Relaxed surfaces of TiScBiO6 (I4)

Miller indices refer to the conventional cell with roughly a = 10.7 Å, c = 9.5 Å. A slab's termination, or an adsorbate's site, needn't be the most stable one. Unless it was free, the lattice is the bulk crystal's, which may come from another functional.

A (213) slab (16 Bi, 96 O, 16 Sc and 16 Ti atoms), relaxed in r2SCAN with the first 58 atoms held:
144
Lattice="8.9363 0 0 -2.5193 23.0708 0 0 0 25.3647" pbc="T T F"
O -0.167 18.847 10.734
O 7.342 4.088 10.809
O 6.689 11.792 10.809
Bi 0.085 0.143 10.938
Sc -1.629 15.472 10.93
Ti 8.092 7.685 10.994
Sc 5.379 10.255 11.233
Bi 4.594 17.918 11.215
Sc 2.999 2.328 11.345
Ti 6.168 2.638 11.325
Ti 1.411 17.623 11.318
Bi 2.124 10.04 11.393
Ti -0.513 12.577 11.649
Sc -1.448 20.182 11.648
Bi 0.216 4.744 11.669
O 7.729 1.497 11.846
O 0.792 8.498 11.813
O 0.215 16.18 11.798
O 6.948 8.941 11.919
O 1.811 0.757 11.96
O 4.743 1.382 12.007
O 2.958 16.697 11.965
O 6.148 16.773 12.035
O 3.823 9.005 12.079
O 8.211 6.516 12.507
O -1.461 14.13 12.525
O 0.96 13.303 12.636
O -2.332 21.92 12.595
O 1.843 5.557 12.729
O 0.102 21.046 12.754
O 6.213 3.122 13.178
O -0.627 11.341 13.219
O 1.372 18.341 13.186
O 4.623 18.473 13.245
O 3.129 3.17 13.328
O 5.354 10.723 13.271
O 0.272 3.635 13.448
O 2.352 10.69 13.373
O -1.594 19.001 13.448
Sc 0.89 7.314 13.57
Bi 0.085 15.057 13.578
Ti -0.844 22.598 13.633
Sc 7.899 2.098 13.873
Bi 7.113 9.761 13.855
Bi 4.643 1.883 14.032
Ti 3.931 9.466 13.957
Sc 2.999 17.241 13.984
Ti 6.168 17.552 13.964
Ti 2.007 4.42 14.288
Sc 1.072 12.025 14.288
Bi 0.216 19.657 14.309
O 2.734 8.023 14.437
O 3.311 0.341 14.453
O -1.207 16.411 14.486
O 0.531 0.784 14.558
O 5.478 8.54 14.604
O 1.811 15.67 14.599
O 4.743 16.296 14.647
O 6.332 14.446 7.542
O 5.625 22.055 7.487
O 1.126 19.027 7.631
O 2.691 3.777 7.758
O 2.214 11.39 7.81
O 5.758 4.579 8.03
O -1.201 11.316 7.98
O -1.937 19.464 8.02
O -0.078 3.992 8.217
Bi 6.732 8.75 8.225
O 4.8 12.258 8.263
Sc 7.441 0.539 8.397
O 4.18 19.931 8.373
Ti 5.696 15.808 8.606
Sc 2.847 18.565 8.644
Bi 4.466 3.177 8.658
Ti 5.723 20.757 8.745
Ti 1.259 2.992 8.76
Sc 0.59 10.692 8.756
Ti 3.624 10.954 8.801
Bi -0.411 18.387 8.753
Bi 6.649 12.804 8.877
Sc 7.399 5.15 9.044
O 0.234 1.364 9.111
O -1.668 16.666 9.146
O 4.343 17.079 9.057
O 6.066 1.901 9.218
O 5.168 9.668 9.21
O 3.026 1.824 9.366
O -0.526 9.034 9.428
O 2.238 9.523 9.424
O 1.246 17.161 9.505
O 6.764 7.094 9.613
O 4.866 22.378 9.906
O -0.75 13.717 10.014
O 5.626 14.791 10.026
O -1.628 21.495 10.029
O 0.069 6.106 10.122
O 1.44 3.495 10.566
O 3.655 11.362 10.633
O 4.638 3.623 10.688
O 0.665 11.424 10.674
O 2.81 18.886 10.66
O 5.822 19.428 10.653
O 6.391 0.773 14.607
O -0.419 8.409 14.671
O 3.517 5.056 15.204
O 1.115 5.999 15.209
O 0.221 13.774 15.184
O -0.727 21.414 15.179
O 1.792 20.604 15.326
O 3.326 18.573 15.729
O 3.933 10.21 15.783
O 7.108 10.333 15.803
O 6.229 17.961 15.842
O 7.892 2.623 15.899
O 1.829 3.173 15.862
O 4.993 2.601 16.014
O 0.724 10.727 15.982
O 2.514 12.658 15.959
O 0.301 18.525 16.154
Ti 6.393 1.093 16.446
Bi 2.648 6.885 16.362
Ti -0.309 9.106 16.433
Ti 1.63 14.7 16.362
Sc 0.889 22.294 16.43
Bi 0.594 1.504 16.479
Sc -0.949 16.881 16.479
Sc 5.59 9.013 16.557
Bi 4.847 16.47 16.694
Sc 3.481 3.844 16.762
Ti 1.853 19.452 16.799
O 5.115 0.072 17.024
O 1.384 8.465 17.084
O 3.351 15.2 17.057
O 3.339 18.061 17.11
O 4.235 7.777 17.211
Bi 2.432 10.632 17.159
O 1.732 13.012 17.181
O 0.51 15.76 17.187
O 7.922 0.479 17.326
O 2.194 0.663 17.306
O 7.352 8.546 17.498
O 6.521 15.971 17.636
O 2.769 5.377 17.75
O 1.335 20.725 17.814

A (100) slab (8 Bi, 48 O, 8 Sc and 8 Ti atoms), relaxed in r2SCAN with the first 21 atoms held:
72
Lattice="9.4896 0 0 0 10.7093 0 0 0 25.6418" pbc="T T F"
O 0.019 8.939 11.009
O 6.264 9.042 11.008
O 3.209 9.057 10.968
Ti 0.021 6.96 11.407
O 0.019 2.28 11.519
O -0.001 5.026 11.45
Sc 3.145 6.963 11.529
O 3.209 2.32 11.636
O 6.264 2.281 11.621
O 3.259 4.903 11.553
O 6.198 4.871 11.621
Bi 6.326 6.947 11.588
Ti 4.765 3.473 11.683
Sc 7.89 3.595 11.68
Bi 1.581 3.654 11.696
O 1.453 7.023 12.805
O 8.004 7.09 12.837
O 4.744 7.193 12.96
O 4.744 3.516 13.618
O 8.004 3.619 13.74
O 1.453 3.686 13.773
O 7.439 1.475 7.356
O 8.67 1.532 7.581
O 0.048 8.904 8.332
O 3.325 8.905 8.408
O 6.253 9.041 8.415
O 1.451 0.496 9.489
Ti 4.874 8.978 9.505
O 4.743 0.326 9.584
Bi 6.373 1.64 9.562
O 1.53 3.007 9.609
O 7.996 3.032 9.622
Bi 1.619 9.042 9.571
Sc 7.909 9.029 9.583
Sc 3.135 1.65 9.734
Ti 0.011 1.787 9.688
O 4.734 3.005 9.658
O 8.074 0.425 9.912
O 4.771 7.069 10.178
O 1.515 6.949 10.253
O 7.967 6.961 10.251
O 3.208 8.394 14.739
Bi 1.604 6.947 14.842
Sc 7.903 7.091 14.891
Ti 4.792 7.2 14.947
O 0.01 8.56 14.876
Bi 6.327 3.716 15.008
O 3.313 5.763 14.962
O 6.235 5.806 15.039
Sc 3.117 3.732 15.066
O 9.443 5.69 15.057
Ti 0.101 3.662 15.215
O 6.297 8.385 15.178
O 0.264 1.755 15.348
O 6.124 1.589 15.366
O 2.989 1.608 15.65
Sc 7.985 1.179 15.822
O 7.984 3.32 16.307
O 4.757 3.517 16.362
O 1.511 3.837 16.351
Ti 4.503 1.522 16.643
Sc 3.156 9.095 16.612
Ti 0.029 8.919 16.653
O 4.517 7.58 16.825
O 1.58 7.677 16.795
O 4.787 10.351 16.839
O 8.163 10.292 16.931
O 8.258 7.631 16.978
O 1.504 10.171 17.194
Bi 6.322 8.811 17.318
Bi 1.606 1.646 17.36
O 3.64 1.729 18.19

A (102) slab (20 Bi, 120 O, 20 Sc and 20 Ti atoms), relaxed in r2SCAN with the first 73 atoms held:
180
Lattice="10.7093 0 0 0 23.4266 0 0 0 27.389" pbc="T T F"
O 7.007 3.795 11.499
O 1.839 0.751 11.829
O 5.839 8.806 11.798
O 9.057 16.161 11.788
Bi 3.762 8.784 11.929
O 8.428 8.779 11.858
Bi 7.056 20.398 11.885
Sc 3.595 5.125 12.018
Sc 6.963 16.699 11.957
O 8.871 1.353 12.096
O 1.668 9.339 12.106
O 4.903 16.675 12.071
O 2.32 16.772 12.059
O 3.687 21.778 12.428
Ti 1.882 2.511 12.632
O 7.09 6.136 12.591
O 10.225 22.364 12.615
O 0.329 14.446 12.707
O 3.075 14.376 12.697
Ti 9.104 14.477 12.744
Bi 1.592 22.282 12.72
O 7.635 22.338 12.676
Bi 9.008 10.668 12.764
O 7.124 14.842 12.903
O 3.619 6.962 12.957
O 1.668 11.734 13.095
O 8.939 3.855 13.225
Sc 7.115 8.066 13.321
Ti 6.96 4.218 13.389
O 2.28 4.322 13.432
O 5.026 4.266 13.387
O 8.389 19.794 13.397
Sc 3.746 19.918 13.383
O 9.041 12.619 13.487
Ti 3.473 16.184 13.5
O 5.806 19.849 13.477
O 1.653 20.404 13.668
O 0.484 1.988 13.967
O 3.074 1.961 14.027
O 3.702 9.343 13.957
O 7.193 17.36 13.998
Bi 9.117 1.966 14.098
Sc 1.608 9.882 14.126
Bi 1.701 13.58 14.054
O 10.258 9.858 14.24
O 7.675 9.954 14.228
Sc 8.949 21.734 14.187
O 7.022 2.522 14.276
O 3.516 17.962 14.265
O 9.042 14.96 14.597
O 2.281 15.521 14.845
O 4.871 15.547 14.785
Ti 7.237 19.12 14.801
O 1.736 22.745 14.76
Bi 3.654 3.851 14.933
O 5.684 7.629 14.876
O 8.429 7.558 14.866
Ti 3.749 7.659 14.913
Bi 6.947 15.465 14.889
O 8.974 0.144 15.126
O 1.77 8.024 15.072
O 7.023 4.916 15.264
O 3.585 20.464 15.394
Sc 1.76 1.248 15.49
O 0.452 13.031 15.646
O 3.034 12.976 15.566
Sc 9.101 13.1 15.552
Ti 1.605 20.827 15.558
O 7.635 20.931 15.601
O 10.38 20.875 15.556
O 3.686 5.801 15.656
Ti 8.827 9.367 15.67
O 7.007 13.586 15.837
O 8.779 6.066 7.208
O 8.283 22.789 7.466
O 4.948 6.838 7.807
Sc 6.946 6.766 7.757
O 3.195 4.726 8.346
O 0.236 4.561 8.391
Ti 9.182 4.824 8.41
O 7.14 19.774 8.381
O 8.617 17.36 8.527
Bi 9.033 0.851 8.589
O 7.054 4.995 8.649
O 1.665 1.917 8.897
O 8.85 2.828 9.024
O 8.323 10.207 9.03
Sc 7.265 21.617 8.975
Ti 3.829 6.287 9.098
O 5.137 17.92 9.086
Ti 6.983 18.141 9.11
Sc 3.692 9.993 9.179
O 5.685 9.98 9.215
O 1.818 10.723 9.268
O 3.549 22.575 9.374
Bi 1.774 3.826 9.611
O 7.244 7.558 9.591
O 0.293 15.523 9.591
O 2.986 15.82 9.62
Sc 1.825 0.189 9.825
O 3.448 8.109 9.844
Bi 9.04 15.723 9.76
O 10.373 23.408 9.881
O 7.685 0.172 9.973
Sc 8.971 11.823 9.96
O 6.994 16.116 10.006
Ti 7.131 9.506 10.202
O 9.077 5.209 10.279
O 2.309 5.664 10.507
O 4.94 5.751 10.523
Bi 3.756 17.403 10.53
O 5.72 21.25 10.484
O 8.473 21.2 10.524
Bi 7.013 5.708 10.597
O 1.805 12.958 10.648
O 8.859 13.771 10.604
Ti 3.754 21.327 10.614
O 1.739 21.667 10.769
O 3.634 10.688 11.036
Ti 1.664 11.213 11.036
Sc 1.71 14.943 11.012
O 7.159 18.552 10.975
Sc 9.179 3.351 11.247
O 10.371 11.124 11.2
O 3.62 19.408 11.18
O 0.462 3.236 11.296
O 3.039 3.151 11.265
O 7.603 11.202 11.255
Ti 8.858 23.001 11.396
O 9.052 2.602 16.129
Bi 7.046 6.785 16.144
O 8.477 18.521 16.086
Bi 3.597 18.494 16.222
O 5.859 18.686 16.206
Sc 7.007 3.058 16.342
O 1.971 10.546 16.314
O 2.452 2.984 16.419
O 4.989 3.198 16.432
O 8.808 11.126 16.408
O 1.645 19.089 16.389
Sc 3.6 14.829 16.553
O 3.775 8.168 16.714
O 0.355 0.8 16.882
Bi 1.609 8.671 17.021
O 10.216 8.707 17.034
Ti 1.652 12.488 17.023
O 7.268 15.959 16.998
Ti 9.122 0.948 17.13
O 7.607 8.667 17.063
Bi 9.003 20.478 17.076
O 1.685 21.701 17.205
O 3.831 16.852 17.308
O 7.177 1.251 17.369
O 8.538 6.182 17.533
O 9.033 13.671 17.533
Sc 7.177 17.881 17.463
Ti 6.87 13.957 17.645
Sc 3.723 6.31 17.679
O 5.181 14.325 17.746
O 2.32 13.875 17.821
O 5.862 6.271 17.862
O 9.365 22.309 17.931
Ti 3.762 2.947 18.029
O 2.788 0.872 18.089
O 1.909 7.204 18.342
O 0.408 11.804 18.27
Bi 9.068 11.76 18.394
O 8.135 19.393 18.542
Bi 0.804 23 18.508
O 7.401 3.769 18.616
O 3.534 4.596 18.594
Sc 8.863 8.215 18.595
O 9.351 1.32 18.831
Ti 7.404 5.625 18.827
O 7.147 12.49 18.793
O 2.318 1.87 18.893
O 5.049 2.233 19.031
Bi 7.102 1.82 19.398
O 8.936 10.004 19.386
O 8.019 6.833 19.932

A (101) slab (8 Bi, 48 O, 8 Sc and 8 Ti atoms), relaxed in r2SCAN with the first 34 atoms held:
72
Lattice="8.9363 0 0 -2.5193 8.5738 0 0 0 29.6444" pbc="T T F"
O 5.354 7.159 12.288
O 2.352 7.096 12.375
O -0.627 7.762 12.429
O 3.479 1.235 12.478
Bi 7.113 6.064 12.547
O 1.058 2.056 12.626
O 2.734 4.231 12.566
Ti 3.931 5.752 12.553
O 5.478 4.671 12.884
O -0.269 4.722 12.974
Sc 1.072 8.085 13.656
Bi 2.605 2.614 13.914
O 3.891 5.86 14.552
O 7.143 5.966 14.649
Sc 5.519 4.567 14.973
Ti -0.249 4.869 15.05
O 0.925 6.407 15.005
O 2.622 8.566 14.974
O 2.706 0.873 15.092
O 4.33 2.883 15.074
O 1.312 3.623 15.195
O 7.262 3.464 15.312
Bi 2.735 6.766 16.026
Ti 4.195 1.198 16.288
O -0.204 4.759 16.961
O 5.648 4.758 17.119
O 5.83 1.72 17.318
Sc 1.482 3.57 17.307
O 4.362 7.214 17.284
Bi 7.162 3.317 17.393
O 2.791 5.163 17.377
O 1.794 8.195 17.368
O 3.05 2.109 17.555
O -0.075 2.12 17.727
O 2.084 8.452 7.446
O 1.443 1.22 7.517
O 7.331 1.601 7.886
O 0.054 4.013 7.879
Sc 0.052 8.323 8.039
Ti 6.47 0.066 8.069
O -0.838 6.611 8.126
O 2.075 7.118 8.054
O 5.139 7.381 8.132
Bi 0.191 2.154 8.776
Ti -0.591 5.182 9.13
O 6.218 0.01 9.922
O 0.627 8.547 10.001
Sc 5.524 7.275 10.112
O 0.347 0.372 10.179
O 1.871 2.446 10.206
O 0.908 5.529 10.243
O -0.675 3.371 10.259
Bi 2.178 7.185 10.331
O 6.966 5.806 10.467
O 3.835 5.916 10.618
Ti 1.909 0.909 11.254
Sc 0.878 3.8 11.502
Ti 4.481 5.65 18.396
Sc 5.949 0.051 18.742
O 1.404 3.385 19.436
Ti -0.048 1.839 19.517
O 7.477 3.284 19.545
O 4.129 4.011 19.465
Bi 3.069 2.176 19.599
O 6.042 5.732 19.562
O 7.665 0.565 19.777
O 3.674 6.841 19.798
O 1.502 0.928 20.183
O 4.888 1.473 20.158
Sc 5.791 3.853 20.534
Bi 5.315 6.864 21.188
O 5.376 4.953 22.058

A (310) slab (20 Bi, 120 O, 20 Sc and 20 Ti atoms), relaxed in r2SCAN:
180
Lattice="9.4896 0 0 -4.7448 16.9328 0 0 0 32.0126" pbc="T T F"
O 4.821 8.797 7.703
O -1.443 8.6 7.781
O 1.466 8.618 7.812
O 4.787 16.51 8.135
O -1.47 16.598 8.214
O 1.466 16.581 8.271
O 4.753 2.091 8.565
O 1.345 2.331 8.655
O 7.904 4.65 8.697
O 1.605 4.727 8.703
O 8.11 2.198 8.76
Ti 0.066 8.723 8.862
Sc 3.157 8.865 8.869
Ti 0.002 3.686 9.009
O 4.78 4.538 8.974
Bi 6.369 8.906 8.966
Ti 4.799 0.204 9.113
Sc 7.923 0.133 9.176
Bi 1.574 0.271 9.192
Bi 6.369 3.149 9.382
Sc 3.119 3.156 9.402
O -0.006 7.046 9.7
O 3.325 7.027 9.741
O 6.217 6.982 9.81
O -1.517 9.641 10.09
O 1.5 9.573 10.072
O 4.772 9.771 10.141
O 3.019 1.236 10.449
Ti 4.78 5.796 10.417
Bi 1.638 5.933 10.42
O 6.277 1.185 10.498
Sc -1.616 5.855 10.454
O -0.024 0.781 10.674
O 0.016 4.452 10.703
O -0.01 15.986 10.696
O 3.114 15.741 10.8
O -3.174 15.762 10.775
O 3.188 4.628 10.924
O 6.318 4.565 10.975
O 3.212 11.733 11.399
O -3.228 11.771 11.407
O 0.007 11.831 11.518
Ti 4.747 16.331 11.848
Bi 1.583 10.488 11.923
Sc -1.611 10.553 11.934
Ti 4.75 10.656 11.851
Sc -1.638 16.395 11.936
Bi 1.558 16.386 12.006
O 4.758 6.656 12.147
O -1.484 6.842 12.232
O 1.479 6.87 12.221
O 6.205 9.391 12.536
O 4.733 14.409 12.459
O 3.26 9.391 12.576
O -1.484 14.391 12.613
O -0.002 9.297 12.701
O 1.403 14.376 12.687
Ti 0.019 13.05 13.122
Sc 3.14 13.144 13.064
Bi -3.176 13.205 13.06
O -3.315 16.868 13.139
O 4.737 0.181 13.215
O 3.237 16.907 13.158
Bi 6.322 7.477 13.323
Sc 3.158 7.492 13.381
Ti -0.002 7.548 13.512
O 1.529 11.89 13.543
O 4.751 11.856 13.454
O -1.556 11.966 13.547
O 6.273 5.68 14.521
O 0.01 5.764 14.489
O 3.202 5.672 14.556
O -1.527 7.867 14.605
O 1.512 7.853 14.603
O 4.759 7.754 14.672
O 3.201 1.814 14.92
O 6.258 1.86 14.92
O 0.016 1.877 15.032
O 0.008 13.632 14.975
O 3.253 13.799 15.029
O -3.311 13.882 15.042
Bi 1.578 0.498 15.15
Sc 7.881 0.564 15.147
Ti 4.775 0.688 15.113
O 1.436 16.282 15.509
O -1.487 16.255 15.574
Ti 4.774 5.981 15.687
O 4.734 16.177 15.735
Sc -1.602 6.027 15.805
Bi 1.581 6.015 15.832
Sc -1.602 14.293 16.208
Bi 1.581 14.304 16.18
O 4.734 4.142 16.278
Ti 4.774 14.338 16.326
O 8.003 4.065 16.439
O 1.436 4.037 16.504
Ti 0.03 2.698 16.9
Sc 3.136 2.822 16.866
Bi 6.323 2.888 16.863
O 4.76 1.51 16.981
O 6.179 6.437 16.971
O 3.253 6.52 16.983
O 0.008 6.687 17.038
O 1.513 1.527 17.092
O 7.946 1.572 17.093
O 4.759 12.566 17.34
O -1.527 12.452 17.407
O 1.512 12.466 17.41
O -3.217 14.639 17.492
O 0.01 14.555 17.524
O 3.202 14.648 17.457
O -1.556 8.353 18.466
O 1.529 8.429 18.47
Ti -0.002 12.771 18.501
O 4.751 8.463 18.559
Sc 3.158 12.827 18.632
Bi -3.167 12.842 18.689
O -0.008 3.205 18.797
O 3.237 3.412 18.855
O 6.175 3.451 18.874
Sc 3.14 7.176 18.949
Ti 0.019 7.27 18.891
Bi 6.314 7.115 18.952
O 1.403 5.944 19.326
O -0.002 11.023 19.311
O -1.484 5.928 19.399
O 3.26 10.929 19.436
O 6.205 10.928 19.477
O 4.733 5.91 19.554
O 1.479 13.45 19.792
O -1.484 13.477 19.781
O 4.758 13.664 19.866
Bi 1.558 3.933 20.007
Sc 7.852 3.925 20.077
Sc -1.611 9.766 20.078
Bi 1.583 9.832 20.089
Ti 4.747 3.989 20.165
Ti 4.75 9.663 20.161
O 0.007 8.488 20.494
O 6.261 8.549 20.606
O 3.212 8.587 20.613
O -3.171 15.754 21.037
O 3.188 15.692 21.088
O 3.114 4.579 21.212
O 6.315 4.557 21.238
O 4.721 2.606 21.338
O -0.01 4.334 21.316
O 0.016 15.867 21.309
O 1.532 2.202 21.514
O 7.764 2.151 21.564
Bi 1.638 14.386 21.593
Sc -1.616 14.464 21.558
Ti 4.78 14.524 21.596
O 4.772 10.549 21.872
O -1.517 10.678 21.922
O 1.5 10.746 21.941
O -3.273 13.338 22.203
O -0.006 13.273 22.313
O 3.325 13.293 22.271
Bi 1.624 0.238 22.63
Sc 7.864 0.23 22.61
Bi 6.319 3.116 22.821
Sc 3.178 3.253 22.837
Ti 0.054 3.183 22.9
Bi -3.121 11.413 23.047
O 4.78 15.782 23.039
Ti 0.002 16.633 23.004
Sc 3.157 11.455 23.144
Ti 0.066 11.597 23.151
O 3.365 1.188 23.253
O 1.605 15.593 23.31
O -1.586 15.669 23.316
O 6.089 1.056 23.358
O 0.009 1.296 23.448
O 1.466 3.738 23.741
O 8.02 3.721 23.799
O 4.787 3.809 23.877
O -1.443 11.72 24.232
O 1.466 11.702 24.201
O 4.821 11.523 24.309

A (132) slab (16 Bi, 96 O, 16 Sc and 16 Ti atoms), relaxed in r2SCAN with the first 55 atoms held:
144
Lattice="8.9363 0 0 -1.1408 22.0915 0 0 0 25.7649" pbc="T T F"
Bi 6.022 9.123 10.809
Sc 0.341 9.39 10.81
Sc 4.788 5.636 10.927
O 7.591 10.627 10.865
O 7.377 2.878 10.999
O 4.507 10.576 11.013
O 0.67 17.577 11.231
O 4.956 3.607 11.404
O 1.65 10.877 11.388
Sc 7.489 0.866 11.56
O 3.602 18.05 11.643
O 6.588 18.238 11.583
Sc 1.858 19.203 11.676
O 0.231 20.563 11.694
Ti 0.535 15.591 11.839
Ti 5.028 19.465 11.846
O 3.483 20.633 11.82
O 6.632 5.686 12.046
O 3.221 12.848 11.959
O 6.201 20.935 12.298
O 0.653 13.75 12.354
O 0.439 6.001 12.489
Ti 7.828 7.13 12.523
Ti 3.385 11.004 12.53
O 3.629 6.02 12.59
Bi 2.075 7.428 12.617
O 0.316 8.548 12.724
Bi 6.502 3.722 12.802
O 6.25 8.46 12.786
O 0.102 0.899 12.963
O 2.17 15.753 12.982
O 3.27 9.074 13.051
O -0.61 16.045 13.331
O 6.604 1.694 13.358
Bi -0.925 20.947 13.38
O 5.202 16.001 13.498
Bi 3.502 17.241 13.566
Sc 6.758 17.509 13.567
O 5.072 18.745 13.621
Sc 2.268 13.755 13.683
O 4.858 10.997 13.755
O 1.988 18.694 13.77
O 8.228 3.604 13.988
O -0.869 18.995 14.144
O 2.436 11.726 14.16
O 5.21 4.265 14.339
Sc 4.969 8.985 14.317
O 2.223 4.077 14.399
Sc 0.48 5.23 14.433
O 7.789 6.59 14.45
Ti 8.092 1.618 14.595
Ti 3.649 5.492 14.603
O 2.104 6.66 14.576
O 0.702 20.966 14.716
O 4.113 13.804 14.802
O 7.41 14.849 7.306
O 6.434 21.52 7.328
O 1.116 2.282 7.557
Bi 4.495 4.714 7.65
O 0.468 8.919 7.622
O -0.372 15.445 7.604
O 1.267 7.931 7.948
O 3.232 22.04 7.95
Bi 8.562 1.03 8.038
O 0.273 21.819 8.062
Sc 2.86 1.287 8.235
O 7.018 2.385 8.309
Sc 6.337 19.801 8.327
O 3.519 9.431 8.471
O 6.653 17.743 8.45
O 4.114 2.899 8.574
O 0.219 9.838 8.688
O 3.352 6.045 8.781
O 6.172 9.871 8.835
O 6.288 12.492 8.897
Sc 4.426 11.19 9.005
Ti 3.075 7.882 9.148
Ti 7.5 11.228 9.106
O 2.98 12.449 9.05
O 5.803 4.787 9.239
Sc 7.978 14.318 9.197
O -0.042 12.49 9.35
O -0.871 19.725 9.358
Ti 5.946 2.844 9.749
O 1.841 20.022 9.768
O 5.04 20.008 9.796
Ti 0.317 21.245 9.826
Bi 3.446 21.443 9.855
O 8.747 0.361 10.009
O 2.769 0.543 10.113
O 1.067 14.775 10.093
Bi 7.84 17.754 10.071
O 4.654 7.643 10.3
O 5.756 0.985 10.384
Bi 1.695 12.835 10.549
O 1.908 7.997 10.581
O 7.759 15.733 10.631
O 7.718 7.912 10.694
O 4.726 7.01 15.005
O 7.081 21.799 15.07
Ti 0.673 19.048 15.185
O 6.914 14.116 15.284
O 1.12 14.205 15.363
Bi -0.468 15.598 15.388
Ti 5.309 15.244 15.453
O 6.752 16.762 15.458
O 0.862 1.7 15.581
O 6.638 9.129 15.565
O 3.729 16.611 15.562
Bi 3.913 11.905 15.66
O 0.893 17.224 15.796
O 4.013 1.825 15.906
O 4.162 9.861 16.133
O 7.054 1.949 16.16
Bi 2.258 3.099 16.196
Sc 5.481 3.385 16.333
Bi 6.597 7.038 16.292
O 3.759 4.671 16.351
O 0.692 4.566 16.503
Sc -0.132 21.864 16.482
O 0.159 19.672 16.849
Ti 5.86 9.976 17
O 5.682 11.934 16.951
O 2.489 12.358 17.022
Sc 2.454 16.687 17.126
O 6.899 4.669 17.179
O 5.308 14.878 17.166
Ti 1.157 13.637 17.294
Sc 6.928 13.581 17.279
O -0.501 15.059 17.326
Ti 4.041 1.14 17.64
O 1.656 21.69 17.707
Ti 8.496 5.03 17.84
O 8.505 6.7 17.766
O -0.285 12.696 17.888
O 7.508 21.877 17.914
O 5.471 0.014 18.01
O 2.281 2.221 18.001
O 2.049 15.017 18.045
O 2.509 18.444 17.956
O 5.063 2.595 18.137
Bi 7.172 1.175 18.211
O 5.944 8.762 18.157
Bi 1.234 19.855 18.648

A (100) slab (8 Bi, 48 O, 8 Sc and 8 Ti atoms), relaxed in r2SCAN:
72
Lattice="9.4896 0 0 0 10.7093 0 0 0 24.951" pbc="T T F"
O 0.06 8.833 7.353
O 3.326 8.905 7.418
O 6.216 8.884 7.442
Ti 4.84 8.891 8.508
Sc 7.897 8.891 8.538
Bi 1.615 8.949 8.573
O 4.762 0.211 8.807
O 8.025 0.307 8.83
O 1.392 0.399 8.813
O 7.962 2.855 8.913
O 4.735 2.836 9.038
O 1.516 2.89 8.99
Bi 6.352 1.497 9.117
Sc 3.108 1.461 9.224
Ti 0.027 1.691 9.213
O 7.96 6.846 9.304
O 1.513 6.853 9.344
O 4.732 7.032 9.274
O 6.311 8.977 10.048
O 9.474 8.795 10.109
O 3.055 9.03 10.051
Ti 0.006 7.017 10.473
O 9.464 4.899 10.636
Sc 3.133 7.042 10.615
Bi 6.325 7 10.631
O 3.328 4.873 10.735
O 6.165 4.846 10.773
O 9.47 2.135 10.946
O 6.277 2.217 11.049
O 3.155 2.271 11.044
Ti 4.772 3.566 10.993
Bi 1.602 3.723 10.982
Sc 7.87 3.651 11.004
O 1.468 6.937 11.926
O 7.966 6.962 11.936
O 4.747 7.135 12.078
O 4.747 3.574 12.873
O 7.966 3.747 13.015
O 1.468 3.773 13.025
Sc 7.87 7.058 13.947
O 3.155 8.438 13.907
O 6.277 8.492 13.903
Bi 1.602 6.986 13.969
Ti 4.772 7.143 13.958
O 9.47 8.574 14.005
O 3.328 5.837 14.216
O 6.165 5.864 14.178
Sc 3.133 3.667 14.336
Bi 6.325 3.709 14.32
O 9.464 5.811 14.315
Ti 0.006 3.692 14.478
O 9.474 1.914 14.842
O 3.055 1.68 14.9
O 6.311 1.733 14.903
O 1.513 3.856 15.607
O 7.96 3.863 15.647
O 4.732 3.678 15.677
Ti 0.027 9.019 15.738
Sc 3.108 9.248 15.727
Bi 6.352 9.212 15.834
O 4.735 7.873 15.913
O 1.516 7.819 15.961
O 7.962 7.855 16.038
O 1.392 10.31 16.138
O 8.025 10.402 16.121
O 4.762 10.498 16.144
Bi 1.615 1.76 16.378
Ti 4.84 1.818 16.443
Sc 7.897 1.819 16.413
O 3.326 1.804 17.533
O 6.216 1.825 17.509
O 0.06 1.876 17.598
